Relaxed structures: Ir(111) on NaF(001) (rock salt structure)

The metal film is strained to fit the substrate, and the learned potential PET-MAD placed it. DFT then relaxed the substrate's upper half and the film's two nearest planes, with the rest of the film rigid.

The substrate's slab alone (32 F and 32 Na atoms), relaxed in r2SCAN+rVV10:
64
Lattice="3.2319 3.2319 0 -12.9278 12.9278 0 0 0 27.6624" pbc="T T F"
Na 0.001 3.228 5.533
F -1.614 4.845 5.5
F 1.618 4.845 5.5
Na -3.231 6.46 5.533
Na 0.001 6.46 5.533
F -4.846 8.077 5.5
F -1.614 8.077 5.5
Na -6.463 9.692 5.533
Na -3.231 9.692 5.533
F -8.078 11.309 5.5
F -4.846 11.309 5.5
Na -9.695 12.924 5.533
Na -6.463 12.924 5.533
F -11.31 14.54 5.5
F -8.078 14.54 5.5
Na -9.695 16.156 5.533
F 0 0 7.819
Na -1.616 1.616 7.819
Na 1.616 1.616 7.819
F -3.232 3.232 7.819
F 0 3.232 7.819
Na -4.848 4.848 7.819
Na -1.616 4.848 7.819
F -6.464 6.464 7.819
F -3.232 6.464 7.819
Na -8.08 8.08 7.819
Na -4.848 8.08 7.819
F -9.696 9.696 7.819
F -6.464 9.696 7.819
Na -11.312 11.312 7.819
Na -8.08 11.312 7.819
F -9.696 12.928 7.819
Na 0 0 10.105
F -1.616 1.616 10.105
F 1.616 1.616 10.105
Na -3.232 3.232 10.105
Na 0 3.232 10.105
F -4.848 4.848 10.105
F -1.616 4.848 10.105
Na -6.464 6.464 10.105
Na -3.232 6.464 10.105
F -8.08 8.08 10.105
F -4.848 8.08 10.105
Na -9.696 9.696 10.105
Na -6.464 9.696 10.105
F -11.312 11.312 10.105
F -8.08 11.312 10.105
Na -9.696 12.928 10.105
F 0 0.001 12.426
Na -1.616 1.617 12.388
Na 1.616 1.617 12.388
F -3.232 3.233 12.426
F 0 3.233 12.426
Na -4.848 4.849 12.388
Na -1.616 4.849 12.388
F -6.464 6.465 12.426
F -3.232 6.465 12.426
Na -8.08 8.081 12.388
Na -4.848 8.081 12.388
F -9.695 9.697 12.426
F -6.464 9.697 12.426
Na -11.312 11.313 12.388
Na -8.08 11.313 12.388
F -9.695 12.929 12.426

The strained film alone (56 Ir atoms), relaxed in r2SCAN+rVV10:
56
Lattice="3.2319 3.2319 0 -12.9278 12.9278 0 0 0 27.6624" pbc="T T F"
Ir 0.809 2.244 14.705
Ir -1.038 4.091 14.705
Ir 1.502 4.783 14.705
Ir -2.885 5.938 14.705
Ir -0.345 6.63 14.705
Ir -4.731 7.785 14.705
Ir -2.192 8.477 14.705
Ir -6.578 9.631 14.705
Ir -4.039 10.324 14.705
Ir -8.425 11.478 14.705
Ir -5.886 12.171 14.705
Ir -10.272 13.325 14.705
Ir -7.732 14.018 14.705
Ir -9.579 15.864 14.705
Ir -0.654 2.628 16.919
Ir 1.885 3.32 16.919
Ir -2.501 4.474 16.919
Ir 0.038 5.167 16.919
Ir -4.348 6.321 16.919
Ir -1.809 7.014 16.919
Ir -6.195 8.168 16.919
Ir -3.656 8.861 16.919
Ir -8.042 10.015 16.919
Ir -5.502 10.707 16.919
Ir -9.889 11.862 16.919
Ir -7.349 12.554 16.919
Ir -11.735 13.709 16.919
Ir -9.196 14.401 16.919
Ir -0.275 1.16 19.149
Ir -2.122 3.007 19.149
Ir 0.418 3.7 19.149
Ir -3.969 4.854 19.149
Ir -1.429 5.546 19.149
Ir -5.815 6.701 19.149
Ir -3.276 7.393 19.149
Ir -7.662 8.547 19.149
Ir -5.123 9.24 19.149
Ir -9.509 10.394 19.149
Ir -6.97 11.087 19.149
Ir -11.356 12.241 19.149
Ir -8.816 12.934 19.149
Ir -10.663 14.78 19.149
Ir 0.802 2.237 21.363
Ir -1.044 4.084 21.363
Ir 1.495 4.777 21.363
Ir -2.891 5.931 21.363
Ir -0.352 6.624 21.363
Ir -4.738 7.778 21.363
Ir -2.199 8.47 21.363
Ir -6.585 9.625 21.363
Ir -4.045 10.317 21.363
Ir -8.432 11.472 21.363
Ir -5.892 12.164 21.363
Ir -10.278 13.318 21.363
Ir -7.739 14.011 21.363
Ir -9.586 15.858 21.363
